Relaxed structures: R-3m Sb2Te3(0001) on P312 SrGeTeO6(11-22)

4 cells of Sb2Te3(0001) on 1 of SrGeTeO6(11-22), with [10-10] along [11-2-3]; the film is strained by +2.5% and −0.2% in the plane and −1.3% along its normal. The learned potential PET-MAD placed the film on the substrate, for up to three pairs of terminations. DFT then relaxed up to 6 Å on each side of the interface, with the rest of the substrate held and the rest of the film rigid, and the same atoms of each slab alone.

The strained slab of R-3m Sb2Te3(0001) alone (24 Sb and 36 Te atoms), relaxed in r2SCAN+rVV10:
60
Lattice="7.4032 0 0 0 8.7767 0 0 0 40.96" pbc="T T F"
Te 4.519 2.176 6.613
Te 0.816 4.367 6.614
Te 4.517 6.563 6.611
Te 0.815 8.757 6.615
Sb 2.031 2.174 8.284
Sb 5.732 4.37 8.283
Sb 2.03 6.563 8.284
Sb 5.731 8.758 8.284
Te 6.933 2.179 10.237
Te 3.235 4.371 10.238
Te 6.934 6.569 10.239
Te 3.232 8.76 10.241
Sb 4.424 2.176 12.185
Sb 0.722 4.37 12.185
Sb 4.424 6.564 12.185
Sb 0.722 8.759 12.185
Te 1.948 2.177 13.863
Te 5.65 4.371 13.863
Te 1.948 6.566 13.863
Te 5.65 8.76 13.863
Te 6.937 2.177 16.851
Te 3.235 4.371 16.851
Te 6.937 6.566 16.851
Te 3.235 8.76 16.851
Sb 4.457 2.177 18.528
Sb 0.755 4.371 18.528
Sb 4.457 6.566 18.528
Sb 0.755 8.76 18.528
Te 1.974 2.177 20.48
Te 5.676 4.372 20.48
Te 1.974 6.566 20.48
Te 5.676 8.76 20.48
Sb 6.892 2.176 22.433
Sb 3.19 4.37 22.433
Sb 6.892 6.564 22.433
Sb 3.19 8.759 22.433
Te 4.416 2.177 24.112
Te 0.714 4.371 24.112
Te 4.416 6.566 24.112
Te 0.714 8.76 24.112
Te 2.001 2.177 27.099
Te 5.703 4.371 27.099
Te 2.001 6.566 27.099
Te 5.703 8.76 27.099
Sb 6.925 2.177 28.776
Sb 3.223 4.371 28.776
Sb 6.925 6.566 28.776
Sb 3.223 8.76 28.776
Te 4.421 2.179 30.722
Te 0.719 4.373 30.722
Te 4.421 6.567 30.722
Te 0.719 8.761 30.722
Sb 1.921 2.177 32.677
Sb 5.623 4.371 32.677
Sb 1.921 6.566 32.677
Sb 5.623 8.76 32.677
Te 6.838 2.177 34.349
Te 3.137 4.372 34.349
Te 6.838 6.566 34.349
Te 3.137 8.76 34.349
